Relaxed crystal structures

NaMnF5 (Immm), relaxed in r2SCAN+U:
{"group": "Immm", "cell": {"a": 3.722, "b": 6.433, "c": 7.999}, "sites": [["Na", "2a", 0, 0, 0], ["Mn", "2c", 0.5, 0.5, 0], ["F", "2d", 0.5, 0, 0.5], ["F", "4h", 0, 0.279, 0.5], ["F", "4i", 0, 0, 0.2784]]}

Ca2Mn2AsF5 (I4mm), relaxed in r2SCAN+U:
{"group": "I4mm", "cell": {"a": 4.185, "c": 17.93}, "sites": [["Mn", "4b", 0, 0.5, 0], ["As", "2a", 0, 0, 0.9162], ["F", "2a", 0, 0, 0.5309], ["F", "4b", 0, 0.5, 0.1147], ["Ca", "2a", 0, 0, 0.6739], ["F", "4b", 0, 0.5, 0.2588], ["Ca", "2a", 0, 0, 0.3141]]}

Sr2Mn2AsF5 (I4mm), relaxed in r2SCAN+U:
{"group": "I4mm", "cell": {"a": 4.323, "c": 18.432}, "sites": [["Mn", "4b", 0, 0.5, 0], ["As", "2a", 0, 0, 0.9212], ["F", "2a", 0, 0, 0.5232], ["F", "4b", 0, 0.5, 0.1095], ["Sr", "2a", 0, 0, 0.6759], ["F", "4b", 0, 0.5, 0.2583], ["Sr", "2a", 0, 0, 0.3224]]}

Y3Mn2As2F7 (P4mm), relaxed in r2SCAN+U:
{"group": "P4mm", "cell": {"a": 4.106, "c": 15.416}, "sites": [["Mn", "2c", 0.5, 0, 0], ["As", "1a", 0, 0, 0.1043], ["Y", "1b", 0.5, 0.5, 0.2128], ["F", "2c", 0.5, 0, 0.2714], ["Y", "1a", 0, 0, 0.4876], ["F", "2c", 0.5, 0, 0.4548], ["F", "1a", 0, 0, 0.6184], ["F", "2c", 0.5, 0, 0.7294], ["Y", "1a", 0, 0, 0.7723], ["As", "1b", 0.5, 0.5, 0.8996]]}

La3Mn2As2F7 (P4mm), relaxed in r2SCAN+U:
{"group": "P4mm", "cell": {"a": 4.392, "c": 14.634}, "sites": [["Mn", "2c", 0.5, 0, 0], ["As", "1a", 0, 0, 0.1063], ["La", "1b", 0.5, 0.5, 0.2074], ["F", "2c", 0.5, 0, 0.2854], ["La", "1a", 0, 0, 0.436], ["F", "2c", 0.5, 0, 0.4688], ["F", "1a", 0, 0, 0.5902], ["F", "2c", 0.5, 0, 0.7138], ["La", "1a", 0, 0, 0.7475], ["As", "1b", 0.5, 0.5, 0.9085]]}

La3Mn2As2F7 (Amm2), relaxed in r2SCAN+U:
{"group": "Amm2", "cell": {"a": 4.255, "b": 4.284, "c": 26.764}, "sites": [["Mn", "2b", 0.5, 0, 0], ["Mn", "2a", 0, 0, 0.5004], ["As", "2a", 0, 0, 0.0574], ["La", "2b", 0.5, 0, 0.6236], ["F", "2b", 0.5, 0, 0.1596], ["F", "2a", 0, 0, 0.6609], ["F", "2b", 0.5, 0, 0.7093], ["La", "2a", 0, 0, 0.2382], ["F", "2a", 0, 0, 0.7776], ["F", "2b", 0.5, 0, 0.2698], ["F", "2a", 0, 0, 0.3362], ["F", "2b", 0.5, 0, 0.8443], ["La", "2a", 0, 0, 0.8719], ["As", "2b", 0.5, 0, 0.4444]]}

La3Mn2As2F7 (Imm2), relaxed in r2SCAN+U:
{"group": "Imm2", "cell": {"a": 4.36, "b": 27.996, "c": 4.273}, "sites": [["La", "2a", 0, 0, 0], ["F", "2b", 0, 0.5, 0.6287], ["F", "4d", 0, 0.044, 0.5122], ["F", "4d", 0, 0.0935, 0.0127], ["La", "4d", 0, 0.1303, 0.5121], ["F", "4d", 0, 0.6029, 0.0254], ["As", "4d", 0, 0.6967, 0.5213], ["Mn", "4d", 0, 0.2495, 0.0211]]}

Y3Mn2As2F7 (Imm2), relaxed in r2SCAN+U:
{"group": "Imm2", "cell": {"a": 4.176, "b": 27.154, "c": 4.067}, "sites": [["Y", "2a", 0, 0, 0], ["F", "2b", 0, 0.5, 0.5455], ["F", "4d", 0, 0.0423, 0.5083], ["F", "4d", 0, 0.0915, 0.0084], ["Y", "4d", 0, 0.1255, 0.5078], ["F", "4d", 0, 0.6015, 0.0152], ["As", "4d", 0, 0.6922, 0.5179], ["Mn", "4d", 0, 0.249, 0.018]]}

Y3Mn2As2F7 (Immm), relaxed in r2SCAN+U:
{"group": "Immm", "cell": {"a": 4.182, "b": 27.147, "c": 4.066}, "sites": [["Y", "2a", 0, 0, 0], ["F", "2b", 0, 0.5, 0.5], ["F", "4h", 0, 0.0423, 0.5], ["F", "4g", 0, 0.0915, 0], ["Y", "4h", 0, 0.1255, 0.5], ["F", "4g", 0, 0.6016, 0], ["As", "4h", 0, 0.6922, 0.5], ["Mn", "4g", 0, 0.249, 0]]}

Y3Mn2As2F7 (Immm), relaxed in r2SCAN+U:
{"group": "Immm", "cell": {"a": 4.087, "b": 4.343, "c": 28.271}, "sites": [["Y", "2a", 0, 0, 0], ["Y", "4j", 0.5, 0, 0.121], ["Mn", "4j", 0.5, 0, 0.2541], ["As", "4i", 0, 0, 0.1974], ["F", "2d", 0.5, 0, 0.5], ["F", "4i", 0, 0, 0.0845], ["F", "4i", 0, 0, 0.3869], ["F", "4j", 0.5, 0, 0.0406]]}

La3Mn2As2F7 (C2/m), relaxed in r2SCAN+U:
{"group": "C2/m", "cell": {"a": 29.536, "b": 4.262, "c": 4.616, "beta": 97.94}, "sites": [["La", "2a", 0, 0, 0], ["La", "4i", 0.3757, 0, 0.8865], ["Mn", "4i", 0.2448, 0, 0.7457], ["As", "4i", 0.2024, 0, 0.2085], ["F", "2c", 0, 0, 0.5], ["F", "4i", 0.0853, 0, 0.0146], ["F", "4i", 0.3825, 0, 0.3926], ["F", "4i", 0.4589, 0, 0.8802]]}

MnAs (P63/mmc), relaxed in r2SCAN+U:
{"group": "P6_3/mmc", "cell": {"a": 3.809, "c": 5.992}, "sites": [["Mn", "2a", 0, 0, 0], ["As", "2c", "1/3", "2/3", 0.25]]}

La3Mn2As2F7 (Imm2), relaxed in PBE:
{"group": "Imm2", "cell": {"a": 4.373, "b": 27.797, "c": 4.243}, "sites": [["La", "2a", 0, 0, 0], ["F", "2b", 0, 0.5, 0.6191], ["F", "4d", 0, 0.045, 0.5144], ["F", "4d", 0, 0.0971, 0.0144], ["La", "4d", 0, 0.1346, 0.5138], ["F", "4d", 0, 0.6075, 0.0236], ["As", "4d", 0, 0.7017, 0.5199], ["Mn", "4d", 0, 0.2486, 0.0197]]}
